Relaxed point defects in Li6CdGe3Te2S4Se4 (C2)

Each is one defect in a periodic cell, named by the atoms that it adds and removes. Nearby atoms may have rearranged, and its site needn't be the most stable one. Unless it was free, the lattice is the bulk crystal's, which may come from another functional.

S in place of one Li atom (Cd3Ge9Li17S13Se12Te6, charge -2, atomic moments summing to 0.6 μB), loosely relaxed in r2SCAN:
60
Lattice="6.3292 -8.8372 0.0186 6.3292 8.8372 0.0186 -0.007 0 12.7928" pbc="T T T"
Ge 6.422 -3.188 0.1
Ge 6.457 2.782 0.054
S 10.973 -1.234 0.582
S 4.678 1.642 0.68
S 4.63 -4.25 0.754
Li 2.973 -2.487 0.995
Li 2.915 3.236 1.23
Li 9.467 0.581 1.287
Te 7.178 4.577 1.751
Te 7.156 -1.464 1.915
Te 7.087 -7.324 1.952
Li 5.079 6.26 2.475
Li 4.955 0.254 2.658
S 10.316 1.832 3.159
Se 3.205 -1.466 3.31
Se 3.388 4.601 3.32
Li 3.799 -4.431 3.363
Se 8.237 1.257 3.671
Ge 1.355 -0.181 3.869
Ge 7.772 -3.079 3.952
Ge 6.853 3.114 4.207
S 6.069 -4.421 4.287
S 5.861 7.459 4.395
S 5.315 1.389 4.717
Li 10.357 0.131 4.934
Li 3.608 2.911 5.174
Se 8.404 -1.665 5.749
Se 1.861 1.22 5.725
Se 8.401 4.333 5.664
Cd 6.242 -5.877 6.353
Cd 6.449 5.941 6.385
Cd 6.259 -0.197 6.451
Se 4.31 -1.865 7.103
Se 10.611 1.334 7.196
Se 4.397 4.323 7.161
Li 2.522 -0.152 7.745
Li 8.755 -3.021 7.84
Li 8.71 2.976 7.773
S 6.826 1.551 8.347
S 6.813 -4.367 8.395
S 6.806 7.506 8.412
Ge 5.018 -3.129 8.932
Ge 11.346 -0.095 8.937
Ge 5.059 2.811 8.857
Se 3.191 1.577 9.488
Se 9.482 -1.325 9.596
Se 3.167 -4.349 9.66
Li 7.804 -5.557 10.224
Li 7.759 0.393 10.241
Li 7.751 6.227 10.229
Te 5.72 -7.301 10.888
Te 5.756 -1.528 10.912
Te 5.713 4.378 10.872
Li 9.917 -2.661 11.721
Li 3.697 0.368 11.66
Li 9.928 3.264 11.842
S 1.907 -1.215 12.078
S 8.192 -4.335 12.237
S 8.202 1.599 12.243
Ge 0.127 -0.129 12.784

S in place of one Cd atom (Cd2Ge9Li18S13Se12Te6, charge +4), loosely relaxed in r2SCAN:
60
Lattice="6.3292 -8.8372 0.0186 6.3292 8.8372 0.0186 -0.007 0 12.7928" pbc="T T T"
Ge 6.378 2.65 0.025
Ge 6.361 8.531 0.027
Ge 6.347 -3.37 0.211
S 4.647 1.395 0.522
S 10.85 -1.348 0.574
S 4.443 -4.283 0.693
Li 9.111 0.214 1.209
Li 2.79 -2.595 1.309
Li 2.926 2.953 1.29
Te 6.959 -7.433 1.9
Te 7.006 4.328 1.941
Te 6.927 -1.565 1.985
Li 4.804 -5.798 2.491
Li 5.05 6.296 2.546
Li 4.89 0.364 2.609
Se 3.394 4.56 3.191
Se 9.481 1.445 3.365
Se 3.208 -1.258 3.5
Ge 7.841 -3.131 3.852
Ge 1.185 -0.197 3.855
Ge 7.632 2.718 3.92
S 6.102 -4.618 4.329
S 5.809 1.549 4.433
S 5.81 7.421 4.514
Li 3.947 -3.27 4.924
Li 10.164 -0.209 5.056
Li 4.067 3.043 5.052
Se 1.845 1.584 5.426
Se 8.262 -1.75 5.688
Se 8.358 4.162 5.654
S 6.56 -5.799 5.943
Cd 6.288 -0.065 6.322
Cd 6.376 5.744 6.382
Se 4.174 -1.653 6.918
Se 4.33 4.28 7.212
Se 10.262 0.863 7.424
Li 2.367 0.1 7.573
Li 8.703 -3.114 7.674
Li 8.546 2.894 7.772
S 6.697 1.482 8.348
S 6.975 7.424 8.343
Ge 4.588 -2.948 8.772
Se 9.46 -0.895 8.946
Ge 4.956 2.754 8.901
Ge 11.715 -0.122 9.04
S 6.745 -3.547 9.162
Se 3.057 1.548 9.443
Se 9.321 4.501 9.579
Li 7.792 0.589 10.218
Li 7.765 -5.61 10.282
Li 7.628 6.197 10.3
Te 6.117 -1.788 10.774
Te 5.66 4.311 10.898
Te 5.704 -7.342 10.974
Li 3.252 0.449 11.654
Li 9.797 3.245 11.758
Li 9.953 -3.196 12.231
S 1.81 -1.412 12.218
S 8.18 1.556 12.257
S 8.04 -4.586 12.396

S in place of one Cd atom (Cd2Ge9Li18S13Se12Te6, charge +2), loosely relaxed in r2SCAN:
60
Lattice="6.3292 -8.8372 0.0186 6.3292 8.8372 0.0186 -0.007 0 12.7928" pbc="T T T"
Ge 6.31 -3.206 0.028
Ge 6.325 2.699 0.023
S 10.822 -1.406 0.549
S 4.521 -4.324 0.604
S 4.547 1.553 0.6
Li 2.81 3.176 1.118
Li 2.823 -2.683 1.242
Li 9.101 0.226 1.181
Te 6.9 -7.411 1.908
Te 6.864 -1.567 2.038
Te 6.966 4.368 1.953
Li 4.872 6.149 2.509
Li 4.829 -5.637 2.562
Li 4.867 0.417 2.629
Se 9.448 1.523 3.319
Se 3.205 4.446 3.28
Se 3.163 -1.269 3.452
Ge 1.12 -0.264 3.793
Ge 7.577 2.754 3.936
Ge 7.709 -3.151 3.955
S 5.881 -4.403 4.401
S 5.742 7.347 4.433
S 5.801 1.535 4.505
Li 10.165 -0.146 4.992
Li 3.921 -3.091 5.101
Li 3.927 2.919 5.119
Se 8.321 4.216 5.646
Se 8.324 -1.715 5.716
Se 1.734 1.273 5.659
S 6.416 -6.215 6.353
Cd 6.324 -0.094 6.436
Cd 6.319 5.757 6.416
Se 10.998 1.36 7.045
Se 4.331 -1.692 7.147
Se 4.317 4.231 7.205
Li 8.756 2.931 7.743
Li 8.726 -3.076 7.787
Li 2.51 -0.117 7.843
S 6.845 1.558 8.35
S 6.912 7.392 8.361
S 6.785 -4.281 8.529
Ge 4.973 -3.094 8.946
Ge 5.057 2.764 8.914
Ge 11.561 -0.175 8.974
Se 9.498 -1.144 9.288
Se 3.118 -4.34 9.544
Se 3.169 1.558 9.525
Li 7.738 0.424 10.235
Li 7.813 -5.57 10.282
Li 7.747 6.166 10.292
Te 5.743 -7.37 10.91
Te 5.714 -1.488 10.904
Te 5.668 4.379 10.893
Li 9.799 -2.641 11.525
Li 3.5 0.245 11.662
Li 9.818 3.19 11.688
S 8.125 -4.269 12.245
S 1.787 -1.403 12.249
S 8.106 1.565 12.249
Ge 6.301 8.53 12.792

S in place of one Cd atom (Cd2Ge9Li18S13Se12Te6, charge +3, atomic moments summing to 0.6 μB), loosely relaxed in r2SCAN:
60
Lattice="6.3292 -8.8372 0.0186 6.3292 8.8372 0.0186 -0.007 0 12.7928" pbc="T T T"
Ge 6.361 -3.328 0.225
S 4.663 1.349 0.498
S 10.878 -1.4 0.594
S 4.474 -4.29 0.7
Li 9.135 0.192 1.166
Li 2.985 3.044 1.182
Li 2.771 -2.623 1.275
Te 6.989 -7.426 1.838
Te 6.99 4.29 1.929
Te 6.941 -1.574 2.073
Li 4.841 -5.804 2.5
Li 5.026 6.229 2.531
Li 4.891 0.362 2.612
Se 3.383 4.509 3.244
Se 9.484 1.431 3.33
Se 3.196 -1.263 3.468
Ge 1.165 -0.2 3.789
Ge 7.885 -3.134 3.945
Ge 7.636 2.694 3.912
S 6.084 -4.595 4.378
S 5.837 1.493 4.456
S 5.802 7.405 4.452
Li 3.903 -3.231 4.963
Li 10.217 -0.141 5.11
Li 4.074 2.965 5.073
Se 1.835 1.513 5.433
Se 8.325 4.163 5.637
Se 8.333 -1.755 5.783
S 6.571 -5.847 5.938
Cd 6.331 -0.096 6.39
Cd 6.368 5.78 6.412
Se 4.15 -1.619 6.956
Se 10.55 1.174 7.247
Se 4.346 4.237 7.182
Li 2.277 0.079 7.631
Li 8.628 2.857 7.75
Li 8.805 -3.073 7.844
S 6.857 7.449 8.334
S 6.741 1.471 8.38
Ge 4.511 -2.93 8.817
Ge 4.984 2.75 8.903
Ge 11.429 -0.203 8.958
S 6.665 -3.501 9.205
Se 3.043 1.59 9.438
Se 9.508 -1.372 9.525
Se 9.24 4.524 9.605
Li 7.961 0.502 10.155
Li 7.714 -5.592 10.338
Li 7.536 6.234 10.272
Te 6.01 -1.717 10.807
Te 5.675 -7.398 10.88
Te 5.624 4.301 10.921
Li 3.213 0.452 11.633
Li 9.85 -2.775 11.725
Li 9.875 3.213 11.734
S 1.795 -1.416 12.204
S 8.203 1.55 12.213
S 8.127 -4.412 12.354
Ge 6.383 2.617 12.786
Ge 6.321 8.544 12.759

S in place of one Cd atom (Cd2Ge9Li18S13Se12Te6, charge +1, atomic moments summing to 0.6 μB), loosely relaxed in r2SCAN:
60
Lattice="6.3292 -8.8372 0.0186 6.3292 8.8372 0.0186 -0.007 0 12.7928" pbc="T T T"
Ge 6.325 -3.158 0.021
Ge 6.322 2.709 0.025
S 4.557 -4.315 0.609
S 10.833 -1.381 0.571
S 4.533 1.592 0.627
Li 2.79 3.215 1.137
Li 2.837 -2.705 1.197
Li 9.137 0.28 1.152
Te 6.926 -7.419 1.937
Te 6.975 -1.464 1.945
Te 6.984 4.386 1.943
Li 4.867 6.121 2.493
Li 4.893 -5.523 2.633
Li 4.923 0.371 2.608
Se 9.496 -4.354 3.306
Se 9.495 1.587 3.289
Se 3.201 -1.329 3.364
Ge 1.177 -0.303 3.787
Ge 7.66 -3.071 3.919
Ge 7.605 2.776 3.934
S 5.88 -4.265 4.41
S 5.78 7.295 4.388
S 5.812 1.564 4.482
Li 10.205 -0.16 4.902
Li 3.95 -3.038 5.118
Li 3.878 2.908 5.098
Se 8.341 -1.632 5.679
Se 1.788 1.099 5.702
Se 8.342 4.227 5.655
S 6.378 -6.521 6.421
Cd 6.328 -0.064 6.429
Cd 6.323 5.751 6.417
Se 10.917 1.152 7.093
Se 4.311 -1.624 7.17
Se 4.302 4.229 7.186
Li 8.687 -3.049 7.736
Li 8.783 2.915 7.746
Li 2.455 -0.152 7.938
S 6.753 -4.257 8.431
S 6.838 1.575 8.366
S 6.87 7.313 8.432
Ge 4.993 -3.06 8.937
Ge 5.038 2.78 8.909
Ge 11.484 -0.265 9.02
Se 9.449 -1.276 9.42
Se 3.141 -4.334 9.533
Se 3.144 1.596 9.552
Li 7.755 -5.5 10.199
Li 7.707 0.375 10.24
Li 7.76 6.13 10.326
Te 5.721 -7.404 10.895
Te 5.656 -1.45 10.92
Te 5.656 4.391 10.9
Li 9.799 -2.671 11.591
Li 3.492 0.282 11.69
Li 9.844 3.212 11.683
S 8.099 -4.288 12.218
S 1.791 -1.378 12.247
S 8.105 1.594 12.217
Ge 6.309 8.559 12.808

S in place of one Ge atom (Cd3Ge8Li18S13Se12Te6, charge +2), relaxed in r2SCAN:
60
Lattice="6.3292 -8.8372 0.0186 6.3292 8.8372 0.0186 -0.007 0 12.7928" pbc="T T T"
Ge 6.292 -3.224 0.048
S 10.82 -1.324 0.529
S 4.584 1.253 0.498
S 4.488 -4.293 0.681
Li 2.941 2.979 0.987
Li 2.934 -2.457 1.083
Li 9.173 0.294 1.202
Te 6.983 -7.38 1.896
Te 6.93 -1.519 2.033
Te 6.621 4.2 2.069
Li 5.011 -5.507 2.622
Li 4.774 6.658 2.631
Li 4.828 0.374 2.693
Se 4.224 4.257 2.864
Se 3.16 -1.369 3.309
Se 9.595 1.658 3.279
Ge 1.304 -0.107 3.888
S 7.522 -3.133 3.963
Ge 7.675 2.675 4.069
S 5.856 -4.147 4.526
S 5.983 1.34 4.549
S 5.881 7.497 4.504
Li 10.297 -0.003 5.035
Li 4.155 2.8 5.003
Li 3.79 -2.932 5.123
Se 8.297 -1.775 5.583
Se 2.039 1.422 5.55
Se 8.325 4.209 5.729
Cd 6.314 5.819 6.446
Cd 6.356 -6.03 6.546
Cd 6.307 -0.144 6.614
Se 10.596 1.298 7.145
Se 4.337 4.179 7.11
Se 4.276 -1.673 7.238
Li 2.353 -0.015 7.674
Li 8.753 -3.16 7.768
Li 8.707 2.859 7.849
S 6.78 7.473 8.35
S 6.766 -4.34 8.398
S 6.783 1.533 8.467
Ge 11.299 -0.173 8.874
Ge 4.956 2.742 8.898
Ge 4.963 -3.149 8.958
Se 9.401 -1.392 9.427
Se 3.041 1.58 9.481
Se 9.413 4.501 9.607
Li 7.648 6.192 10.195
Li 7.704 -5.543 10.262
Li 7.759 0.305 10.285
Te 5.634 -7.383 10.827
Te 5.676 -1.532 10.923
Te 5.594 4.323 10.916
Li 3.432 0.127 11.485
Li 9.769 -2.687 11.615
Li 9.874 3.204 11.707
S 1.694 -1.408 12.164
S 8.086 -4.328 12.293
S 8.145 1.586 12.269
Ge 6.244 2.538 12.731
Ge 6.285 8.631 12.743

S in place of one Ge atom (Cd3Ge8Li18S13Se12Te6, charge +1, atomic moments summing to 0.6 μB), loosely relaxed in r2SCAN:
60
Lattice="6.3292 -8.8372 0.0186 6.3292 8.8372 0.0186 -0.007 0 12.7928" pbc="T T T"
Ge 6.325 -3.154 0.029
S 10.837 -1.291 0.542
S 4.501 1.357 0.473
S 4.52 -4.263 0.661
Li 2.907 3.083 1.022
Li 2.968 -2.445 1.068
Li 9.113 0.304 1.129
Te 7.02 -1.455 1.843
Te 6.992 -7.353 1.915
Te 6.564 4.221 2.077
Li 4.958 0.27 2.565
Li 5.013 -5.446 2.651
Li 11.017 -2.129 2.678
Se 4.225 4.302 2.906
Se 3.18 -1.359 3.288
Se 9.587 1.647 3.259
Ge 1.322 -0.107 3.888
Ge 7.657 2.655 4.041
S 7.611 -3.282 4.225
S 5.961 1.322 4.508
S 5.883 7.51 4.5
S 5.869 -4.26 4.657
Li 4.129 2.78 4.991
Li 3.832 -2.972 5.067
Li 10.221 -0.055 5.059
Se 2.042 1.388 5.58
Se 8.316 4.201 5.696
Se 8.342 -1.842 5.799
Cd 6.309 5.819 6.427
Cd 6.324 -6.056 6.524
Cd 6.346 -0.177 6.563
Se 4.332 4.181 7.101
Se 4.274 -1.684 7.173
Se 10.588 1.256 7.169
Li 2.364 -0.053 7.674
Li 8.705 2.85 7.823
Li 8.76 -3.195 7.903
S 6.742 -4.385 8.419
S 6.78 1.526 8.435
S 6.771 7.459 8.361
Ge 4.956 -3.143 8.914
Ge 11.292 -0.189 8.914
Ge 4.963 2.741 8.876
Se 9.409 -1.398 9.528
Se 3.049 1.571 9.458
Se 9.399 4.505 9.568
Li 7.652 6.19 10.2
Li 7.703 -5.569 10.255
Li 7.737 0.322 10.287
Te 5.64 -7.374 10.843
Te 5.661 -1.53 10.856
Te 5.581 4.358 10.882
Li 3.455 0.14 11.474
Li 9.769 -2.705 11.686
Li 9.878 3.273 11.699
S 8.07 -4.345 12.24
S 1.71 -1.387 12.157
S 8.121 1.679 12.225
Ge 6.201 2.584 12.713
Ge 6.306 8.653 12.764

Se in place of one Li atom (Cd3Ge9Li17S12Se13Te6, charge +1), loosely relaxed in r2SCAN:
60
Lattice="6.3292 -8.8372 0.0186 6.3292 8.8372 0.0186 -0.007 0 12.7928" pbc="T T T"
Ge 6.209 -3.104 0.043
Ge 6.305 8.551 0.041
S 4.531 -4.353 0.626
S 10.824 -1.397 0.604
S 4.547 1.607 0.626
Se 3.168 3.66 0.997
Li 2.775 -2.728 1.177
Li 9.145 0.243 1.174
Te 6.977 -7.51 1.971
Te 6.919 -1.463 1.95
Te 6.986 4.356 1.964
Li 4.959 -5.653 2.584
Li 5.042 6.33 2.561
Li 4.807 0.302 2.673
Se 9.597 -4.139 3.343
Se 3.164 -1.449 3.32
Se 9.537 1.529 3.3
Ge 7.524 -3.065 3.937
Ge 1.276 -0.233 3.937
Ge 7.664 2.729 3.945
S 5.855 -4.406 4.44
S 5.867 1.5 4.448
S 5.833 7.382 4.522
Li 3.927 2.789 5.031
Li 3.895 -3.101 5.054
Li 10.249 -0.101 5.08
Se 2.003 1.263 5.64
Se 8.324 -1.707 5.679
Se 8.321 4.174 5.697
Cd 6.292 -0.108 6.427
Cd 6.359 -5.984 6.458
Cd 6.322 5.759 6.464
Se 4.303 -1.715 7.142
Se 4.289 4.17 7.146
Se 10.66 1.288 7.161
Li 2.399 -0.102 7.745
Li 8.727 -3.074 7.792
Li 8.73 2.824 7.799
S 6.786 -4.356 8.42
S 6.781 1.503 8.371
S 6.791 7.427 8.374
Ge 4.972 -3.15 8.9
Ge 11.345 -0.163 8.898
Ge 4.99 2.718 8.888
Se 9.444 -1.359 9.485
Se 3.115 1.521 9.551
Se 9.43 4.49 9.564
Li 7.726 -5.626 10.243
Li 7.73 0.312 10.217
Li 7.738 6.222 10.207
Te 5.688 4.365 10.834
Te 5.676 -7.422 10.91
Te 5.626 -1.486 10.878
Li 9.977 -2.6 11.565
Li 3.416 0.204 11.687
Li 9.861 3.151 11.665
S 8.117 -4.054 12.113
S 1.737 -1.447 12.216
S 8.102 1.536 12.219
Ge 6.381 2.75 12.78

Se in place of one Li atom (Cd3Ge9Li17S12Se13Te6, charge +3), loosely relaxed in r2SCAN:
60
Lattice="6.3292 -8.8372 0.0186 6.3292 8.8372 0.0186 -0.007 0 12.7928" pbc="T T T"
Ge 6.316 2.748 0.018
Ge 6.117 -3.108 0.083
S 4.401 -4.304 0.617
S 10.951 -1.235 0.685
S 4.581 1.414 0.652
Li 9.153 0.328 1.141
Li 2.656 -2.695 1.155
Se 2.657 3.113 1.181
Te 7.001 -1.507 1.945
Te 6.826 -7.367 1.979
Te 6.939 4.335 1.995
Li 5.049 6.276 2.568
Li 4.718 -5.414 2.657
Li 5.006 0.269 2.736
Se 3.229 -1.377 3.229
Se 9.464 -4.362 3.265
Se 9.564 1.516 3.286
Ge 7.474 -3.094 3.958
Ge 1.427 -0.22 4.041
Ge 7.707 2.734 3.974
S 5.814 -4.405 4.491
S 5.965 1.468 4.513
S 5.918 7.46 4.454
Li 3.919 -2.996 5.065
Li 10.292 -0.099 5.05
Li 4.052 2.746 5.128
Se 8.431 -1.785 5.63
Se 2.043 1.311 5.686
Se 8.382 4.23 5.661
Cd 6.295 -6.035 6.5
Cd 6.417 -0.137 6.493
Cd 6.374 5.785 6.458
Se 10.601 1.232 7.15
Se 4.327 4.232 7.139
Se 4.377 -1.689 7.168
Li 8.728 -3.085 7.815
Li 2.442 -0.131 7.772
Li 8.743 2.87 7.767
S 6.794 -4.393 8.397
S 6.818 1.566 8.382
S 6.805 7.432 8.374
Ge 4.986 -3.189 8.888
Ge 11.317 -0.221 8.866
Ge 5.005 2.754 8.866
Se 3.143 1.539 9.514
Se 9.449 -1.408 9.562
Se 9.425 4.492 9.554
Li 7.745 -5.646 10.191
Li 7.799 0.372 10.173
Li 7.697 6.187 10.217
Te 5.628 -7.371 10.808
Te 5.768 -1.558 10.836
Te 5.588 4.372 10.909
Li 3.595 0.156 11.537
Li 9.881 -2.582 11.742
Li 9.765 3.148 11.663
S 1.823 -1.344 12.157
S 8.004 1.515 12.232
S 7.987 -4.276 12.281
Ge 6.364 8.622 12.626

Se in place of one Li atom (Cd3Ge9Li17S12Se13Te6, charge -1), loosely relaxed in r2SCAN:
60
Lattice="6.3292 -8.8372 0.0186 6.3292 8.8372 0.0186 -0.007 0 12.7928" pbc="T T T"
Ge 6.307 -3.046 0.045
Ge 6.234 8.54 0.051
S 5.415 1.11 0.263
S 4.501 -4.17 0.616
S 10.744 -1.351 0.67
Se 3.224 1.618 0.986
Li 2.775 -2.621 1.228
Li 9.051 0.302 1.173
Te 6.993 4.409 1.947
Te 6.88 -7.408 1.952
Te 6.891 -1.424 2.06
Li 4.866 -5.439 2.589
Li 4.709 0.421 2.609
Li 4.8 6.136 2.59
Se 9.381 -4.37 3.239
Se 9.523 1.615 3.307
Se 3.121 -1.4 3.394
Ge 7.624 -3.105 3.949
Ge 1.225 -0.188 3.938
Ge 7.622 2.796 3.931
S 5.817 1.588 4.435
S 5.76 7.406 4.438
S 5.795 -4.307 4.491
Li 3.825 2.89 4.989
Li 3.859 -3.039 5.13
Li 10.184 -0.074 5.071
Se 8.298 -1.636 5.715
Se 1.917 1.291 5.665
Se 8.276 4.22 5.713
Cd 6.273 -5.923 6.426
Cd 6.314 -0.019 6.397
Cd 6.247 5.805 6.397
Se 4.311 -1.603 7.144
Se 10.612 1.278 7.194
Se 4.278 4.195 7.152
Li 8.725 -3.012 7.788
Li 2.385 -0.04 7.771
Li 8.717 2.868 7.82
S 6.771 7.446 8.321
S 6.783 -4.323 8.394
S 6.787 1.547 8.409
Ge 5.015 -3.047 8.897
Ge 11.321 -0.175 8.93
Ge 4.991 2.768 8.917
Se 3.132 -4.267 9.496
Se 3.077 1.621 9.548
Se 9.472 -1.407 9.605
Li 7.685 6.216 10.156
Li 7.794 -5.408 10.295
Li 7.773 0.352 10.29
Te 5.819 -7.445 10.856
Te 5.591 -1.408 10.858
Te 5.696 4.393 10.874
Li 10.21 3.361 11.56
Li 3.25 0.218 11.701
Li 9.81 -2.769 11.766
S 8.582 1.756 12.08
S 1.606 -1.533 12.231
S 8.013 -4.247 12.33
Ge 6.752 2.794 12.674

Se in place of one Li atom (Cd3Ge9Li17S12Se13Te6, charge -3), loosely relaxed in r2SCAN:
60
Lattice="6.3292 -8.8372 0.0186 6.3292 8.8372 0.0186 -0.007 0 12.7928" pbc="T T T"
Ge 6.224 -3.034 0.064
S 5.89 1.286 0.094
Ge 6.293 8.472 0.083
S 4.45 -4.194 0.656
S 10.85 -1.496 0.693
Se 3.793 1.784 0.683
Li 2.62 -2.751 1.335
Li 9.173 0.186 1.328
Te 6.926 -7.399 1.903
Te 6.857 -1.391 2.049
Te 6.901 4.395 2.224
Li 4.794 0.493 2.511
Li 4.88 -5.538 2.591
Li 4.844 6.123 2.715
Se 9.3 -4.343 3.145
Se 3.15 -1.317 3.375
Se 9.5 1.633 3.443
Ge 7.554 -3.098 3.924
Ge 1.217 -0.136 3.896
Ge 7.589 2.842 4.072
S 5.741 -4.313 4.495
S 5.823 1.514 4.507
S 5.746 7.503 4.495
Li 3.816 2.846 4.805
Li 3.782 -3.039 5.104
Li 10.147 -0.039 5.168
Se 1.903 1.333 5.631
Se 8.245 -1.658 5.714
Se 8.291 4.213 5.912
Cd 6.218 5.801 6.39
Cd 6.272 -5.888 6.451
Cd 6.265 -0.045 6.486
Se 4.187 4.187 6.893
Se 4.26 -1.671 7.175
Se 10.61 1.345 7.246
Li 8.731 -3.056 7.748
Li 2.317 -0.092 7.686
Li 8.671 2.859 7.987
S 6.729 7.427 8.322
S 6.747 -4.309 8.442
S 6.682 1.582 8.428
Ge 4.856 2.874 8.796
Ge 11.294 -0.172 8.941
Ge 4.951 -3.066 8.983
Se 2.974 1.609 9.363
Se 9.357 -1.326 9.488
Se 3.114 -4.307 9.677
Li 7.475 6.087 10.219
Li 7.872 -5.377 10.295
Li 7.689 0.418 10.344
Te 5.316 4.462 10.665
Te 5.931 -7.512 10.863
Te 5.552 -1.367 10.884
Li 3.202 0.275 11.603
Li 9.697 -2.656 11.67
Li 10.267 3.152 11.655
S 8.887 1.333 12.122
S 1.686 -1.561 12.235
S 7.951 -4.201 12.331
Ge 7.354 3.068 12.459

Se in place of one Li atom (Cd3Ge9Li17S12Se13Te6, charge +2, atomic moments summing to 0.6 μB), loosely relaxed in r2SCAN:
60
Lattice="6.3292 -8.8372 0.0186 6.3292 8.8372 0.0186 -0.007 0 12.7928" pbc="T T T"
Ge 6.156 -3.095 0.068
S 4.462 -4.329 0.615
S 10.895 -1.331 0.64
S 4.59 1.44 0.621
Se 3.008 3.436 1.041
Li 2.704 -2.727 1.165
Li 9.146 0.265 1.155
Te 6.873 -7.433 1.987
Te 6.943 -1.472 1.953
Te 6.943 4.328 1.969
Li 4.829 -5.502 2.626
Li 5.046 6.309 2.575
Li 4.904 0.286 2.711
Se 9.542 -4.221 3.28
Se 3.19 -1.411 3.261
Se 9.553 1.526 3.283
Ge 7.502 -3.075 3.939
Ge 1.35 -0.22 3.979
Ge 7.683 2.731 3.953
S 5.833 -4.392 4.471
S 5.914 1.487 4.482
S 5.871 7.431 4.491
Li 3.897 -3.043 5.055
Li 10.262 -0.089 5.068
Li 3.992 2.792 5.062
Se 2.026 1.299 5.649
Se 8.371 -1.737 5.654
Se 8.349 4.2 5.675
Cd 6.335 -6.001 6.481
Cd 6.346 -0.121 6.458
Cd 6.352 5.78 6.458
Se 4.328 -1.694 7.149
Se 4.31 4.21 7.14
Se 10.636 1.271 7.158
Li 2.411 -0.104 7.746
Li 8.724 -3.074 7.797
Li 8.729 2.844 7.785
S 6.784 -4.366 8.412
S 6.79 1.533 8.379
S 6.801 7.433 8.377
Ge 4.969 -3.161 8.888
Ge 11.334 -0.186 8.88
Ge 4.987 2.737 8.875
Se 9.452 -1.384 9.516
Se 3.108 1.542 9.522
Se 9.419 4.496 9.555
Li 7.737 -5.608 10.232
Li 7.76 0.329 10.193
Li 7.705 6.205 10.22
Te 5.664 -7.4 10.866
Te 5.685 -1.52 10.852
Te 5.63 4.346 10.89
Li 9.923 -2.583 11.647
Li 3.511 0.176 11.586
Li 9.829 3.158 11.65
S 8.065 -4.139 12.213
S 1.79 -1.389 12.189
S 8.094 1.527 12.21
Ge 6.34 8.585 12.734
Ge 6.354 2.697 12.793

Se in place of one Cd atom (Cd2Ge9Li18S12Se13Te6, charge +1, atomic moments summing to 0.6 μB), loosely relaxed in r2SCAN:
60
Lattice="6.3292 -8.8372 0.0186 6.3292 8.8372 0.0186 -0.007 0 12.7928" pbc="T T T"
Ge 6.326 -3.181 0.021
Ge 6.331 2.703 0.022
Ge 6.331 8.558 0.024
S 4.554 -4.318 0.626
S 10.858 -1.386 0.603
S 4.546 1.58 0.623
Li 9.164 0.284 1.147
Li 2.815 3.21 1.135
Li 2.84 -2.698 1.19
Te 6.962 -7.421 1.935
Te 7.006 -1.468 1.91
Te 7.003 4.377 1.933
Li 4.928 6.15 2.529
Li 4.929 -5.533 2.632
Li 4.952 0.351 2.595
Se 9.544 -4.326 3.287
Se 9.532 1.584 3.292
Se 3.223 -1.338 3.356
Ge 1.217 -0.28 3.803
Ge 7.706 -3.05 3.897
Ge 7.639 2.774 3.923
S 5.94 -4.276 4.42
S 5.814 7.335 4.423
S 5.843 1.556 4.462
Li 10.239 -0.12 4.962
Li 3.956 -3.054 5.097
Li 3.921 2.91 5.064
Se 8.359 -1.622 5.675
Se 1.845 1.187 5.653
Se 8.352 4.216 5.666
Se 6.284 -6.313 6.337
Cd 6.319 -0.072 6.417
Cd 6.33 5.752 6.428
Se 4.279 -1.623 7.153
Se 10.778 1.15 7.198
Se 4.3 4.221 7.173
Li 8.694 -3.047 7.733
Li 8.736 2.886 7.766
Li 2.403 -0.116 7.886
S 6.718 -4.274 8.391
S 6.799 1.552 8.376
S 6.836 7.336 8.429
Ge 4.946 -3.063 8.921
Ge 5.008 2.776 8.913
Ge 11.419 -0.291 9.045
Se 3.107 -4.335 9.536
Se 9.419 -1.356 9.499
Se 3.114 1.59 9.548
Li 7.708 -5.53 10.186
Li 7.698 0.35 10.241
Li 7.731 6.145 10.312
Te 5.688 -7.424 10.906
Te 5.645 -1.479 10.913
Te 5.65 4.376 10.906
Li 9.806 -2.714 11.66
Li 3.49 0.283 11.682
Li 9.836 3.215 11.694
S 8.081 -4.332 12.206
S 1.799 -1.383 12.237
S 8.109 1.586 12.208

Se in place of one Ge atom (Cd3Ge8Li18S12Se13Te6, charge +2), loosely relaxed in r2SCAN:
60
Lattice="6.3292 -8.8372 0.0186 6.3292 8.8372 0.0186 -0.007 0 12.7928" pbc="T T T"
Ge 6.282 -3.213 0.03
S 10.813 -1.322 0.524
S 4.576 1.255 0.494
S 4.481 -4.283 0.669
Li 2.937 2.988 0.994
Li 2.913 -2.462 1.082
Li 9.16 0.286 1.193
Te 6.981 -7.377 1.897
Te 6.909 -1.472 1.988
Te 6.599 4.177 2.085
Li 4.994 -5.518 2.601
Li 4.853 6.645 2.602
Li 4.806 0.38 2.693
Se 4.244 4.247 2.869
Se 3.153 -1.374 3.302
Se 9.594 1.637 3.275
Se 7.625 -3.168 3.947
Ge 1.307 -0.105 3.894
Ge 7.68 2.652 4.079
S 5.794 -4.226 4.53
S 5.985 1.318 4.549
S 5.881 7.501 4.506
Li 10.291 -0.012 5.049
Li 4.164 2.784 5.017
Li 3.79 -2.945 5.113
Se 2.036 1.426 5.552
Se 8.352 -1.729 5.699
Se 8.319 4.201 5.727
Cd 6.313 5.819 6.443
Cd 6.338 -6.005 6.509
Cd 6.318 -0.132 6.638
Se 10.603 1.308 7.143
Se 4.338 4.18 7.113
Se 4.285 -1.672 7.222
Li 2.362 -0.018 7.667
Li 8.755 -3.186 7.816
Li 8.713 2.862 7.849
S 6.782 7.475 8.346
S 6.76 -4.359 8.411
S 6.787 1.549 8.483
Ge 4.963 -3.151 8.943
Ge 11.308 -0.162 8.866
Ge 4.955 2.75 8.906
Se 9.405 -1.376 9.426
Se 3.043 1.577 9.481
Se 9.405 4.512 9.599
Li 7.642 6.198 10.189
Li 7.707 -5.55 10.274
Li 7.759 0.312 10.291
Te 5.632 -7.375 10.829
Te 5.67 -1.525 10.903
Te 5.587 4.335 10.928
Li 3.425 0.128 11.486
Li 9.758 -2.679 11.612
Li 9.87 3.219 11.694
S 1.688 -1.407 12.158
S 8.081 -4.318 12.296
S 8.143 1.602 12.265
Ge 6.236 2.539 12.728
Ge 6.279 8.633 12.739
